Relaxed structures: P-3m1 SrMg2Bi2(0001) on R-3m Bi2Te2S(0001)

3 cells of SrMg2Bi2(0001) on 4 of Bi2Te2S(0001), with [01-10] along [1-210]; the film is strained by +2.5% and +2.5% in the plane and −1.6% along its normal. The learned potential PET-MAD placed the film on the substrate, for up to three pairs of terminations. DFT then relaxed up to 6 Å on each side of the interface, with the rest of the substrate held and the rest of the film rigid, and the same atoms of each slab alone.

The strained slab of P-3m1 SrMg2Bi2(0001) alone (18 Bi, 18 Mg and 9 Sr atoms), relaxed in r2SCAN+rVV10:
45
Lattice="8.5184 0 0 -4.2592 7.3771 0 0 0 34.56" pbc="T T F"
Mg 2.848 2.457 6.831
Mg -1.411 4.916 6.831
Mg 2.849 7.375 6.831
Bi 1.432 0.001 7.356
Bi 5.69 2.461 7.356
Bi 1.431 4.92 7.355
Sr 4.27 0 9.476
Sr 0.011 2.459 9.476
Sr 4.27 4.918 9.477
Bi 7.109 0.002 11.443
Bi 2.85 2.461 11.443
Bi -1.409 4.92 11.443
Mg 1.431 0.002 12.364
Mg 5.691 2.461 12.364
Mg 1.431 4.92 12.364
Mg 2.85 2.458 14.377
Mg -1.41 4.917 14.377
Mg 2.85 7.376 14.377
Bi 1.431 0 15.301
Bi 5.69 2.459 15.301
Bi 1.431 4.918 15.301
Sr 4.27 0.001 17.281
Sr 0.011 2.46 17.281
Sr 4.27 4.919 17.281
Bi 7.109 0.002 19.257
Bi 2.85 2.461 19.257
Bi -1.409 4.92 19.257
Mg 1.431 0.002 20.179
Mg 5.691 2.461 20.179
Mg 1.431 4.92 20.179
Mg 2.85 2.458 22.192
Mg -1.41 4.917 22.192
Mg 2.85 7.376 22.192
Bi 1.431 0 23.115
Bi 5.69 2.459 23.115
Bi 1.431 4.918 23.115
Sr 4.273 0.002 25.112
Sr 0.014 2.461 25.112
Sr 4.273 4.92 25.112
Bi 7.106 0 27.195
Bi 2.847 2.46 27.195
Bi -1.412 4.919 27.195
Mg 1.426 0.001 27.696
Mg 5.685 2.46 27.696
Mg 1.426 4.92 27.696
